Relaxed structures from a DFT study of the midpoint of the slip by 1/6[11-2] on (111) in a random fcc Cu0.917Ag0.083 alloy

They can include metastable forms and reference structures, such as a clean host or a free molecule. Learned potentials proposed many of the starting structures, and made any amorphous part.

The alloy (Ag6Cu66), relaxed in r2SCAN with the slip held at 50% of its length:
72
Lattice="7.6986 -4.4448 0 0 8.8896 0 0.6416 0.3704 12.6259" pbc="T T T"
Cu 1.262 0.746 1.019
Cu 2.567 2.978 1.044
Ag 1.263 5.226 1.021
Cu 5.14 -1.52 1.104
Cu 7.663 -1.535 1.061
Cu 2.606 -1.405 1.062
Cu 3.883 0.741 1.05
Cu 6.369 0.702 1.12
Cu 5.123 2.971 1.105
Cu 7.69 3.041 1.093
Cu 3.898 5.192 1.056
Cu 6.408 5.167 1.056
Cu 3.9 3.752 3.107
Cu 2.598 5.99 3.15
Cu 1.251 8.107 3.146
Cu 7.633 -2.982 3.157
Cu 3.888 -0.77 3.159
Cu 6.411 -0.756 3.16
Ag 2.558 1.489 3.172
Cu 5.187 1.486 3.166
Cu 7.677 1.493 3.208
Cu 1.199 3.709 3.152
Cu 6.415 3.703 3.166
Cu 5.135 5.925 3.174
Cu 2.516 -0.075 5.246
Cu 5.151 -0.012 5.205
Cu 3.925 2.225 5.249
Ag 2.575 4.436 5.244
Cu 7.689 4.438 5.238
Cu 5.195 4.467 5.242
Cu 6.415 -2.215 5.254
Cu 7.644 -0.011 5.251
Cu 1.225 2.177 5.321
Cu 6.416 2.225 5.261
Cu 1.239 6.688 5.253
Cu 3.887 6.713 5.277
Ag 3.811 0.702 7.34
Cu 6.463 0.725 7.311
Cu 5.147 3.033 7.313
Cu 7.681 2.962 7.321
Cu 6.416 5.215 7.32
Cu 2.52 7.325 7.345
Cu 5.167 -1.516 7.372
Cu 7.694 -1.476 7.357
Cu 1.202 0.722 7.356
Cu 2.541 2.967 7.412
Cu 1.266 5.17 7.354
Cu 3.885 5.202 7.39
Cu 7.683 -2.944 9.435
Cu 7.793 1.466 9.35
Cu 1.294 3.689 9.432
Cu 3.843 3.735 9.445
Cu 6.444 3.807 9.355
Cu 2.566 5.901 9.423
Cu 1.269 8.15 9.403
Cu 3.798 -0.83 9.507
Cu 6.453 -0.771 9.466
Cu 2.471 1.471 9.504
Ag 5.171 1.497 9.536
Cu 5.135 5.941 9.459
Cu 0.617 4.735 11.524
Cu 3.23 4.832 11.54
Cu 2.025 7.117 11.515
Cu 4.51 -1.868 11.63
Cu 7.055 -1.892 11.607
Cu 0.698 0.427 11.562
Cu 3.245 0.406 11.606
Cu 1.923 2.623 11.608
Ag 7.077 2.581 11.567
Cu 5.762 4.84 11.584
Cu 5.771 0.254 11.7
Cu 4.42 2.645 11.687

The alloy (Ag6Cu66), relaxed in r2SCAN with the slip held at 50% of its length:
72
Lattice="7.6987 -4.4449 0 0 8.8897 0 -0.6416 0.3704 12.632" pbc="T T T"
Cu 6.956 -1.049 1.132
Cu 2.027 3.372 1.129
Cu 0.638 5.586 1.129
Cu 4.47 -1.111 1.204
Cu 3.287 1.103 1.215
Cu 5.772 1.113 1.242
Cu 4.524 3.319 1.192
Cu 3.212 5.548 1.183
Cu 5.712 5.572 1.183
Cu 1.965 7.739 1.174
Ag 0.67 1.19 1.281
Cu 7.042 3.278 1.264
Cu 5.761 4.065 3.239
Cu 6.945 -2.577 3.309
Cu 3.21 -0.366 3.285
Cu 5.698 -0.352 3.306
Cu 4.499 1.861 3.305
Cu 7.039 1.88 3.32
Ag 0.634 4.053 3.25
Cu 3.263 4.066 3.266
Cu 1.965 6.311 3.267
Cu 4.471 6.3 3.28
Cu 0.699 8.449 3.304
Cu 1.999 1.82 3.385
Cu 3.218 -1.822 5.342
Cu 4.472 4.804 5.319
Cu 5.733 -1.792 5.391
Cu 1.985 0.365 5.412
Cu 4.478 0.393 5.399
Cu 7.023 0.379 5.426
Cu 5.753 2.54 5.376
Cu 0.656 2.609 5.448
Cu 3.203 2.601 5.395
Cu 1.932 4.795 5.379
Ag 7.074 4.791 5.387
Cu 0.694 6.957 5.385
Cu 4.484 3.253 7.402
Cu 5.815 -3.245 7.471
Cu 1.916 -1.077 7.465
Cu 7.054 -1.087 7.478
Cu 4.509 -1.041 7.489
Cu 0.663 1.116 7.539
Cu 3.199 1.107 7.498
Cu 5.767 1.116 7.506
Cu 1.899 3.28 7.503
Cu 7.098 3.258 7.472
Cu 0.606 5.536 7.486
Ag 3.229 5.548 7.5
Cu 7.076 -2.507 9.544
Cu 0.708 -0.392 9.539
Ag 5.709 4.056 9.513
Cu 4.487 -2.515 9.638
Cu 3.21 -0.379 9.58
Cu 5.774 -0.351 9.582
Cu 1.92 1.827 9.596
Cu 4.446 1.784 9.597
Cu 7.072 1.814 9.592
Cu 3.119 4.018 9.629
Cu 0.636 4.094 9.553
Cu 1.908 6.311 9.609
Cu 0.684 2.663 11.607
Cu 3.195 -1.834 11.693
Cu 5.742 -1.81 11.662
Cu 2.002 0.372 11.681
Cu 4.503 0.36 11.704
Cu 7.065 0.36 11.65
Cu 5.747 2.514 11.729
Cu 3.206 2.591 11.694
Cu 1.904 4.842 11.652
Cu 4.385 4.843 11.706
Ag 7.065 4.803 11.677
Cu 0.674 7.001 11.651

The alloy (Ag6Cu66), relaxed in r2SCAN with the slip held at 50% of its length:
72
Lattice="7.6987 -4.4449 0 0 8.8897 0 0 -0.7408 12.6309" pbc="T T T"
Cu 7.629 -1.431 1.023
Cu 2.657 3.045 1.026
Cu 2.591 -1.532 1.104
Cu 5.109 -1.465 1.107
Cu 6.413 0.726 1.14
Cu 3.922 0.76 1.147
Cu 5.156 2.978 1.091
Cu 1.285 5.167 1.134
Cu 3.847 5.211 1.14
Cu 6.34 -3.664 1.18
Ag 1.335 0.777 1.221
Cu 7.69 2.864 1.159
Cu 3.893 2.936 3.234
Cu 6.382 2.943 3.226
Ag 1.277 2.96 3.221
Cu 1.329 7.397 3.235
Cu 7.602 -3.723 3.328
Cu 3.862 -1.487 3.263
Cu 6.359 -1.472 3.251
Cu 5.146 0.729 3.293
Cu 7.684 0.812 3.283
Cu 2.598 5.229 3.275
Cu 5.107 5.178 3.297
Cu 2.643 0.673 3.402
Cu 5.107 3.689 5.31
Cu 3.86 5.959 5.343
Cu 6.38 -2.898 5.375
Cu 2.625 -0.758 5.404
Cu 5.123 -0.723 5.373
Cu 7.667 -0.725 5.395
Cu 6.393 1.426 5.36
Cu 1.298 1.501 5.433
Cu 3.845 1.491 5.382
Cu 2.574 3.69 5.362
Cu 1.333 5.854 5.365
Ag 0.016 8.113 5.381
Cu 5.126 2.144 7.389
Cu 5.152 -2.152 7.471
Cu 1.304 0.003 7.527
Cu 3.841 -0.005 7.475
Cu 6.411 0.002 7.481
Cu 0 2.25 7.46
Cu 2.542 2.17 7.489
Cu 1.248 4.425 7.468
Ag 3.869 4.438 7.495
Cu 6.456 4.537 7.456
Cu 0.04 6.588 7.463
Cu 2.552 6.699 7.458
Cu 0.022 0.829 9.531
Ag 6.352 2.949 9.499
Cu 1.279 2.983 9.545
Cu 1.343 7.385 9.537
Cu 3.851 -1.496 9.551
Cu 6.42 -1.464 9.562
Cu 2.559 0.717 9.58
Cu 5.089 0.67 9.56
Cu 3.76 2.911 9.622
Cu 0.016 5.146 9.576
Cu 2.54 5.2 9.608
Cu 5.133 5.262 9.625
Cu 6.384 -2.915 11.65
Cu 2.65 -0.756 11.64
Cu 1.323 1.563 11.611
Cu 0.002 3.716 11.641
Cu 5.14 -0.756 11.658
Cu 6.387 1.4 11.685
Cu 3.865 1.458 11.653
Cu 2.55 3.737 11.652
Cu 5.04 3.722 11.702
Ag 7.693 3.714 11.675
Cu 1.296 5.89 11.673
Cu 3.842 5.933 11.664

The alloy (Ag6Cu66), relaxed in r2SCAN with the slip held at 50% of its length:
72
Lattice="7.6987 -4.4449 0 0 8.8897 0 0.6416 0.3704 12.6229" pbc="T T T"
Cu 5.109 -1.475 1.101
Cu 7.634 -1.441 1.059
Cu 6.426 0.728 1.123
Cu 3.938 0.753 1.123
Cu 7.687 2.889 1.139
Cu 2.656 3.023 1.079
Cu 5.162 2.962 1.102
Cu 1.28 5.197 1.078
Cu 3.83 5.2 1.105
Cu 6.32 5.203 1.131
Cu 2.59 7.375 1.083
Ag 1.342 0.8 1.203
Cu 7.532 -2.951 3.184
Cu 3.82 -0.724 3.187
Cu 6.316 -0.736 3.199
Cu 5.175 1.496 3.21
Cu 7.682 1.48 3.223
Ag 1.283 3.666 3.24
Cu 3.951 3.723 3.184
Cu 6.45 3.69 3.175
Cu 2.599 5.948 3.174
Cu 5.079 5.944 3.179
Cu 1.305 8.045 3.18
Cu 2.689 1.484 3.326
Cu 4.511 -1.823 5.3
Ag 0.666 0.367 5.312
Cu 7.02 2.546 5.336
Cu 4.457 2.576 5.338
Cu 3.175 4.783 5.304
Cu 5.73 4.79 5.261
Cu 7.034 -1.784 5.356
Cu 3.288 0.349 5.405
Cu 5.783 0.389 5.368
Cu 0.617 4.849 5.443
Cu 1.978 6.97 5.351
Cu 1.961 2.608 5.487
Cu 7.101 -3.251 7.419
Cu 3.2 -1.085 7.441
Cu 5.756 3.253 7.355
Cu 0.681 7.712 7.419
Cu 5.796 -1.044 7.452
Cu 1.944 1.103 7.517
Cu 4.483 1.107 7.468
Cu 7.047 1.125 7.484
Cu 3.19 3.284 7.495
Cu 0.637 3.361 7.469
Cu 1.896 5.542 7.47
Ag 4.51 5.546 7.45
Cu 1.987 -0.402 9.513
Cu 4.494 -0.385 9.534
Cu 0.661 1.939 9.516
Cu 1.918 4.096 9.542
Ag 6.996 4.057 9.466
Cu 5.777 -2.519 9.598
Cu 7.058 -0.35 9.552
Cu 3.196 1.831 9.573
Cu 5.724 1.787 9.554
Cu 4.404 4.028 9.603
Cu 0.658 6.26 9.56
Cu 3.192 6.305 9.587
Cu 4.487 -1.849 11.642
Cu 7.029 -1.802 11.64
Ag 0.643 0.382 11.644
Cu 3.292 0.357 11.618
Cu 5.782 0.355 11.643
Cu 1.96 2.681 11.61
Cu 0.638 4.823 11.631
Cu 3.193 4.836 11.643
Cu 1.941 7.004 11.64
Cu 7.026 2.515 11.667
Cu 4.498 2.578 11.651
Cu 5.684 4.824 11.673

The alloy (Ag6Cu66), relaxed in r2SCAN with the slip held at 50% of its length:
72
Lattice="7.6987 -4.4449 0 0 8.8897 0 -0.6416 0.3704 12.632" pbc="T T T"
Cu 7.628 -1.453 1.02
Cu 2.658 3.014 1.032
Cu 1.279 5.209 1.049
Cu 5.113 -1.478 1.081
Cu 3.938 0.75 1.088
Cu 6.431 0.731 1.105
Cu 5.159 2.966 1.082
Cu 3.829 5.202 1.104
Cu 6.328 5.209 1.132
Cu -0.011 7.344 1.146
Cu 2.589 7.376 1.08
Ag 1.335 0.788 1.168
Cu 3.852 -0.731 3.155
Cu 6.347 -0.725 3.169
Cu -0.093 1.48 3.21
Cu 5.151 1.492 3.179
Ag 1.271 3.675 3.156
Cu 3.91 3.7 3.163
Cu 6.403 3.693 3.16
Cu 2.591 5.948 3.176
Cu 5.112 5.934 3.18
Cu -0.025 5.957 3.224
Cu 1.322 8.085 3.221
Cu 2.642 1.446 3.271
Cu 3.872 -2.192 5.209
Cu 6.378 -2.143 5.255
Cu 2.643 -0.035 5.294
Cu 5.132 0.024 5.262
Cu 3.852 2.209 5.262
Cu 6.373 2.189 5.3
Cu 2.582 4.399 5.259
Cu -0.028 4.462 5.321
Cu 5.075 4.46 5.254
Cu 1.331 6.586 5.299
Ag 0.005 8.881 5.333
Cu 1.307 2.225 5.361
Cu 5.858 -3.3 7.358
Cu 1.897 -1.066 7.431
Cu 4.519 -1.054 7.409
Cu 7.059 -1.098 7.428
Cu 3.187 1.114 7.427
Cu 5.767 1.1 7.449
Cu 4.491 3.25 7.353
Ag 3.235 5.561 7.436
Cu 0.659 1.139 7.541
Cu 1.896 3.307 7.468
Cu 7.077 3.256 7.478
Cu 0.594 5.555 7.46
Cu 7.069 -2.506 9.504
Cu 0.707 -0.398 9.518
Cu 3.218 -0.386 9.507
Cu 5.779 -0.358 9.524
Cu 4.45 1.781 9.527
Cu 0.634 4.092 9.521
Ag 5.698 4.068 9.477
Cu 4.493 -2.516 9.581
Cu 1.926 1.835 9.559
Cu 7.067 1.81 9.563
Cu 3.118 4.03 9.586
Cu 1.906 6.305 9.575
Ag 7.051 -4.064 11.64
Cu 3.2 -1.846 11.634
Cu 5.741 -1.805 11.621
Cu 2.014 0.357 11.601
Cu 4.504 0.353 11.622
Cu 7.054 0.373 11.616
Cu 3.225 2.577 11.627
Cu 0.68 2.677 11.587
Cu 1.908 4.838 11.628
Cu 0.656 7.009 11.635
Cu 5.745 2.515 11.664
Cu 4.394 4.832 11.675

The alloy (Ag6Cu66), relaxed in r2SCAN with the slip held at 50% of its length:
72
Lattice="7.6987 -4.4449 0 0 8.8897 0 0 -0.7408 12.6327" pbc="T T T"
Cu 7.635 -1.442 1.021
Cu 2.658 3.012 1.015
Cu 1.288 5.21 1.03
Cu 6.326 -3.681 1.112
Cu 2.59 -1.509 1.07
Cu 5.117 -1.473 1.09
Cu 3.929 0.748 1.065
Cu 6.429 0.729 1.093
Ag 1.324 0.786 1.141
Cu 7.687 2.897 1.115
Cu 5.154 2.958 1.056
Cu 3.836 5.2 1.093
Ag 1.282 3.686 3.149
Cu 3.909 3.7 3.145
Cu 6.401 3.685 3.118
Cu 7.597 -2.951 3.188
Cu 5.112 -2.95 3.181
Cu 1.324 -0.81 3.19
Cu 3.848 -0.731 3.157
Cu 6.347 -0.727 3.186
Cu 2.636 1.449 3.242
Cu 5.142 1.483 3.158
Cu 7.68 1.504 3.189
Cu 2.603 5.949 3.165
Cu 3.86 -2.186 5.23
Cu 3.844 2.228 5.24
Cu 6.399 2.161 5.233
Cu 5.105 4.448 5.206
Cu 6.376 -2.172 5.296
Ag 0.001 -0.014 5.275
Cu 2.624 0.003 5.277
Cu 5.122 0.021 5.269
Cu 7.673 -0.003 5.325
Cu 1.298 2.233 5.324
Cu 2.583 4.431 5.274
Cu 1.336 6.582 5.267
Cu 5.117 2.917 7.217
Cu 2.569 -1.411 7.325
Cu 0.058 7.327 7.31
Cu 6.441 -3.692 7.439
Cu 7.689 -1.498 7.381
Cu 5.153 -1.393 7.366
Cu 1.305 0.74 7.422
Cu 6.412 0.745 7.384
Cu 3.851 0.766 7.368
Cu 2.54 2.911 7.35
Cu 1.247 5.148 7.403
Ag 3.858 5.205 7.419
Ag 6.354 2.941 9.419
Cu 3.845 -1.509 9.502
Cu 6.408 -1.477 9.519
Cu 5.088 0.648 9.522
Cu 2.567 0.732 9.525
Cu 0.027 0.851 9.513
Cu 1.285 2.993 9.498
Cu 3.776 2.956 9.492
Cu 0.002 5.138 9.543
Cu 1.345 7.39 9.453
Cu 2.531 5.187 9.611
Cu 5.137 5.242 9.646
Cu 6.392 -2.91 11.639
Cu 5.141 -0.76 11.617
Cu 2.646 -0.749 11.574
Cu 6.383 1.401 11.642
Cu 3.862 1.475 11.588
Cu 1.324 1.569 11.574
Cu 0.002 3.709 11.603
Cu 2.563 3.718 11.61
Ag 7.687 3.709 11.604
Cu 1.293 5.903 11.624
Cu 5.039 3.705 11.655
Cu 3.841 5.936 11.65

The alloy (Ag6Cu66), relaxed in r2SCAN with the slip held at 50% of its length:
72
Lattice="7.6987 -4.4449 0 0 8.8897 0 0.6416 0.3704 12.6266" pbc="T T T"
Cu 7.63 -1.453 0.975
Cu 2.653 3.015 1.006
Cu 1.28 5.223 1.015
Cu 5.122 -1.483 1.064
Cu 3.935 0.74 1.07
Cu 6.434 0.721 1.102
Ag 1.32 0.785 1.09
Cu 7.691 2.914 1.098
Cu 5.152 2.954 1.081
Cu 3.827 5.206 1.107
Cu 6.338 5.207 1.091
Cu 2.593 7.385 1.055
Cu 3.854 -0.739 3.143
Ag 1.272 3.689 3.12
Cu 6.401 3.688 3.111
Cu 7.61 -2.957 3.157
Cu 6.346 -0.733 3.161
Cu 2.637 1.449 3.227
Cu 5.142 1.482 3.17
Cu 7.675 1.519 3.18
Cu 3.901 3.696 3.154
Cu 5.116 5.931 3.168
Cu 2.595 5.952 3.159
Cu 1.331 8.089 3.161
Cu 6.386 2.172 5.25
Cu 5.11 4.431 5.206
Ag 7.712 4.423 5.25
Cu 3.86 6.695 5.216
Cu 6.381 -2.169 5.252
Cu 2.63 -0.005 5.26
Cu 5.123 0.014 5.256
Cu 7.663 0.014 5.282
Cu 1.307 2.238 5.301
Cu 3.85 2.23 5.268
Cu 2.573 4.431 5.258
Cu 1.323 6.592 5.252
Cu 7.696 -1.453 7.313
Cu 5.157 -1.422 7.347
Cu 5.14 2.896 7.315
Cu 7.715 2.898 7.349
Cu 6.453 5.248 7.35
Cu 2.558 7.436 7.306
Cu 1.314 0.745 7.376
Cu 3.847 0.734 7.352
Cu 6.404 0.746 7.362
Cu 2.544 2.914 7.366
Cu 1.24 5.176 7.351
Ag 3.871 5.18 7.392
Cu 7.722 -2.849 9.345
Cu 1.357 8.1 9.349
Cu 3.844 -0.771 9.424
Cu 6.413 -0.709 9.425
Cu 2.549 1.451 9.442
Cu 1.266 3.725 9.41
Cu 5.074 1.416 9.456
Cu 7.7 1.446 9.461
Cu 3.755 3.639 9.517
Ag 6.393 3.712 9.489
Cu 2.533 5.921 9.487
Cu 5.157 6.009 9.536
Ag 0.6 0.363 11.51
Cu 1.977 2.679 11.526
Cu 4.47 -1.832 11.628
Cu 7.001 -1.823 11.556
Cu 3.304 0.375 11.552
Cu 5.799 0.355 11.603
Cu 4.517 2.576 11.611
Cu 0.651 4.813 11.577
Cu 3.205 4.849 11.604
Cu 1.941 7.025 11.59
Cu 7.043 2.493 11.69
Cu 5.662 4.832 11.709
